Relaxed surfaces of BaLa2Te4 (Fd-3m)

Miller indices refer to the conventional cell with roughly a = 13.9 Å. A slab's termination, or an adsorbate's site, needn't be the most stable one. Unless it was free, the lattice is the bulk crystal's, which may come from another functional.

A (311) slab (6 Ba, 12 La and 24 Te atoms), relaxed in r2SCAN with the first 17 atoms held:
42
Lattice="9.7382 0 0 -4.8691 16.149 0 0 0 28.2571" pbc="T T F"
Te 0.288 10.363 12.052
Te 4.581 10.363 12.052
Te 2.435 2.549 12.175
Te 7.304 2.376 12.544
Ba -2.435 15.415 12.756
La 0 4.404 13.275
La 4.869 4.404 13.275
La 2.435 12.479 13.275
Ba -2.435 9.543 13.794
Te 2.435 6.433 14.006
Te 7.304 6.259 14.374
Te 0.288 14.594 14.497
Te 4.581 14.594 14.497
La 7.304 0.734 15.351
Te -0.288 3.023 16.205
Te 5.157 3.023 16.205
Te 2.435 11.358 16.328
Te 5.363 3.058 7.925
Te -2.332 9.731 8.327
Ba 7.199 6.241 8.369
Te 2.639 9.778 8.375
La 0.114 11.591 9.212
La 5.072 11.647 9.304
La 2.923 4.052 9.441
Te -2.002 13.977 9.694
Ba 5.704 0.388 10.114
Te 2.591 13.646 10.121
Te 0.328 5.742 10.155
Te 4.803 6.202 10.616
La 2.372 8.175 11.166
Te -2.289 11.2 16.705
Ba 2.021 8.115 17.112
La 7.282 5.191 17.306
La 0.108 13.417 17.367
La 4.856 13.227 17.612
Ba 2.461 2.173 17.993
Te 2.44 15.365 18.163
Te 4.786 6.73 18.373
Te -2.357 15.092 18.366
Te -0.677 7.166 18.929
La 6.573 9.209 18.99
Te 4.616 11.245 19.998

A (311) slab (12 Ba, 24 La and 48 Te atoms), relaxed in r2SCAN with the first 30 atoms held:
84
Lattice="16.867 0 0 5.6223 18.6472 0 0 0 28.2571" pbc="T T F"
La 18.273 7.205 12.052
La 21.084 16.528 12.052
Te 2.977 4.489 12.906
Te 4.217 8.599 12.906
Te 5.789 13.812 12.906
Te 7.028 17.923 12.906
Te 12.983 8.8 13.029
Te 15.794 18.123 13.029
Te 11.411 4.188 13.397
Te 14.222 13.511 13.397
Ba 7.028 0.424 13.61
Ba 9.839 9.747 13.61
La 12.65 1.271 14.129
La 5.622 5.933 14.129
La 14.056 5.933 14.129
La 15.461 10.595 14.129
La 8.434 15.257 14.129
La 16.867 15.257 14.129
Ba 1.406 2.119 14.648
Ba 4.217 11.443 14.648
Te 16.701 7.679 14.86
Te 19.512 17.002 14.86
Te 15.129 3.067 15.228
Te 17.94 12.39 15.228
Te 7.028 3.267 15.351
Te 8.267 7.378 15.351
Te 9.839 12.591 15.351
Te 11.078 16.701 15.351
La 9.839 4.662 16.205
La 12.65 13.985 16.205
La 10.454 9.554 8.432
Te 11.523 1.867 8.636
Te 15.646 15.334 8.628
Te 12.964 11.104 8.835
Te 11.69 6.887 8.874
Te 4.4 11.408 9.094
Te 1.465 2.088 9.154
Ba 14.872 2.882 9.189
Te 2.876 6.722 9.217
Ba 17.89 12.675 9.18
Te 5.756 16.111 9.182
La 5.304 8.503 10.04
La 3.984 3.765 10.086
La 6.777 13.307 10.053
La 17.081 17.733 10.104
La 8.277 17.951 10.099
La 14.204 8.44 10.233
Ba 12.944 14.263 10.312
Ba 9.906 4.261 10.356
Te 8.255 10.218 10.445
Te 5.377 0.933 10.638
Te 6.691 5.641 10.969
Te 9.528 14.903 10.996
Te 15.496 5.703 11.146
Te 16.797 10.034 11.182
Te 14.123 0.584 11.388
Te 18.473 14.965 11.433
Te 12.45 6.225 16.824
Te 11.178 1.959 16.869
Te 14.126 11.156 17.075
Te 15.427 15.487 17.111
Te 4.528 6.287 17.262
Te 7.365 15.549 17.288
Te 3.057 1.61 17.619
Te 5.801 10.972 17.812
Ba 17.979 6.927 17.945
Ba 21.017 16.929 17.901
La 16.719 12.75 18.024
La 5.779 3.239 18.158
La 13.842 3.458 18.153
La 7.279 7.883 18.204
La 8.752 12.687 18.218
La 10.072 17.425 18.172
Te 11.18 14.468 19.04
Te 6.968 0.455 19.104
Te 8.3 5.079 19.076
Ba 13.033 8.515 19.077
Ba 16.05 18.308 19.068
Te 9.656 9.782 19.163
Te 17.959 10.087 19.422
Te 19.233 14.303 19.384
Te 13.778 0.676 19.621
Te 15.277 5.856 19.629
La 3.602 11.636 19.825

A (311) slab (6 Ba, 12 La and 24 Te atoms), relaxed in r2SCAN with the first 14 atoms held:
42
Lattice="9.7382 0 0 -4.8691 16.149 0 0 0 27.4032" pbc="T T F"
Te 0.288 1.555 12.052
Te 4.581 1.555 12.052
Te -2.435 9.89 12.175
Te 2.435 9.716 12.544
Ba 7.304 6.606 12.756
La 2.435 3.67 13.275
La 0 11.745 13.275
La 4.869 11.745 13.275
Ba 7.304 0.734 13.794
Te -2.435 13.773 14.006
Te 2.435 13.6 14.374
Te 0.288 5.786 14.497
Te 4.581 5.786 14.497
La 2.435 8.074 15.351
Te 0.146 10.25 7.897
Te 4.723 10.25 7.897
Ba 2.435 12.843 8.34
Te 2.435 1.033 8.36
Te 7.304 0.852 8.494
La -0.114 2.796 9.246
La 4.983 2.796 9.246
La -2.435 11.233 9.239
Ba 2.435 8.292 9.293
Te 7.304 4.929 9.924
Te 2.435 4.884 10.373
Te -0.151 13.348 10.579
Te 5.02 13.348 10.579
La -2.435 15.476 11.045
Te 0.273 10.305 16.333
Te 4.596 10.305 16.333
Ba -2.435 8.415 16.36
Te 2.435 2.451 16.517
Ba -2.435 15.205 16.938
Te 7.304 2.227 16.981
La 2.435 12.417 17.203
La 0.086 4.514 17.316
La 4.783 4.514 17.316
Te 2.435 6.398 18.208
Te 7.304 5.952 18.601
Te 0.276 14.268 18.804
Te 4.594 14.268 18.804
La 7.304 0.111 19.181

A (100) slab (8 Ba, 16 La and 32 Te atoms), relaxed in r2SCAN with the first 26 atoms held:
56
Lattice="9.7382 0 0 0 19.4764 0 0 0 29.5719" pbc="T T F"
Te 4.869 0.288 12.861
Te 4.869 4.581 12.861
Te 4.869 10.026 12.861
Te 4.869 14.319 12.861
La 2.435 2.435 13.064
La 7.304 2.435 13.064
La 2.435 12.173 13.064
La 7.304 12.173 13.064
Te 0 0.288 13.268
Te 0 4.581 13.268
Te 0 10.026 13.268
Te 0 14.319 13.268
Ba 4.869 7.304 14.786
Ba 4.869 17.042 14.786
Te 2.147 2.435 16.304
Te 7.592 2.435 16.304
Te 2.147 12.173 16.304
Te 7.592 12.173 16.304
La 0 0 16.507
La 0 4.869 16.507
La 0 9.738 16.507
La 0 14.607 16.507
Te 2.147 7.304 16.711
Te 7.592 7.304 16.711
Te 2.147 17.042 16.711
Te 7.592 17.042 16.711
Ba 0 2.435 8.267
Te 2.767 7.303 9.25
Te 6.971 7.303 9.25
Te 2.767 17.043 9.25
Te 6.971 17.043 9.25
Te 2.825 2.435 9.76
Te 6.913 2.435 9.76
La 4.869 5.118 9.797
La 4.869 9.816 9.774
Te 2.721 12.173 9.832
Te 7.017 12.173 9.832
La 4.869 14.529 9.774
La 4.869 19.228 9.797
Ba 0 7.432 11.155
Ba 0 16.913 11.155
Ba 4.869 2.435 18.396
Ba 4.869 12.173 18.397
Te 0 5.153 19.8
La 2.518 7.383 19.787
La 7.22 7.383 19.787
Te 0 9.349 19.757
Te 0 14.996 19.757
La 2.518 16.962 19.787
La 7.22 16.962 19.787
Te 0 19.193 19.8
Te 4.869 5.196 20.345
Te 4.869 9.38 20.261
Te 4.869 14.965 20.261
Te 4.869 19.15 20.345
Ba 0 2.435 21.456

A (210) slab (8 Ba, 16 La and 32 Te atoms), relaxed in r2SCAN with the first 21 atoms held:
56
Lattice="13.7719 0 0 -6.8859 15.3974 0 0 0 27.6213" pbc="T T F"
Te 7.09 0.091 11.526
Ba -1.721 5.389 12.023
Te 7.09 10.687 12.519
Te 3.647 3.353 12.701
La 6.886 3.079 12.792
La -3.443 10.778 12.792
Te 10.125 2.806 12.883
Te -0.204 10.869 13.066
Ba 1.721 0.77 13.562
Te 6.682 6.068 14.059
Te 3.239 14.131 14.241
La 3.443 6.159 14.332
La 0 13.858 14.332
Te -3.239 13.584 14.423
Te 0.204 6.25 14.605
Ba 5.164 11.548 15.102
Te 7.09 1.449 15.599
Te -3.239 9.512 15.781
La 10.329 1.54 15.872
La 0 9.238 15.872
Te 3.239 8.965 15.963
Te -0.856 11.069 7.787
Te 10.866 1.713 8.341
Te 3.204 1.679 8.385
Te 7.052 9.507 8.386
La -3.593 9.934 8.545
La 0.082 2.041 8.787
Ba -1.489 14.357 8.785
Te 0.518 5.009 9.561
La 3.659 4.484 9.822
La 6.504 12.223 9.925
Te 6.818 4.708 9.997
Te 3.433 12.542 9.966
Ba 1.388 9.922 10.107
Te -4.023 12.568 10.144
La 10.29 0.18 10.923
La 6.832 7.653 11.111
Te -3.56 8.088 11.058
Te 6.608 15.282 11.081
Te 3.611 7.475 11.381
Te -0.219 1.796 16.082
Ba 8.344 6.939 16.884
Te 2.834 4.411 17.075
La -3.459 12.443 17.245
La -0.385 4.852 17.255
Te -0.239 12.226 17.257
Te 10.35 4.353 17.389
Te 6.978 12.218 17.831
Ba 2.972 12.808 17.863
Ba 5.459 2.69 18.283
La 3.338 7.068 18.522
La -6.772 15.247 18.457
Te 0.245 7.587 18.759
Te -3.654 15.254 18.756
Te 10.827 0.283 18.944
Te 6.081 5.988 19.306

A (110) slab (6 Ba, 12 La and 24 Te atoms), relaxed in r2SCAN with the first 14 atoms held:
42
Lattice="9.7382 0 0 0 13.7719 0 0 0 28.2607" pbc="T T F"
Te 7.304 0.204 12.769
Te 2.435 13.568 12.769
La 7.304 3.443 13.057
La 2.435 10.329 13.057
Te 7.304 6.682 13.345
Te 2.435 7.09 13.345
Ba 2.435 1.721 15.492
Te 5.157 3.647 15.492
Te 9.45 3.647 15.492
La 0 6.886 15.492
La 4.869 6.886 15.492
Te 0.288 10.125 15.492
Te 4.581 10.125 15.492
Ba 7.304 12.05 15.492
Te 5.57 6.125 8.201
Te 0.701 7.646 8.201
Te 7.23 0.332 8.468
Te 2.36 13.44 8.468
La 6.933 3.454 8.754
La 2.064 10.318 8.754
Ba 2.725 5.659 10.061
Ba 7.594 8.113 10.061
La 9.726 0.177 10.542
La 4.857 13.595 10.542
Te 9.445 3.53 10.676
Te 4.576 10.242 10.676
Te 4.838 3.04 11.049
Te 9.707 10.732 11.049
Te 7.262 6.607 17.77
Te 2.393 7.165 17.77
Te 8.084 0.097 18.148
La 7.696 3.485 18.089
La 2.827 10.287 18.089
Te 3.215 13.675 18.148
Ba 3.376 4.147 18.823
Ba 8.245 9.625 18.823
La 0.779 0.213 20.042
La 5.648 13.559 20.042
Te 0.421 3.262 20.131
Te 5.29 10.51 20.131
Te 5.803 2.785 20.661
Te 0.934 10.987 20.661
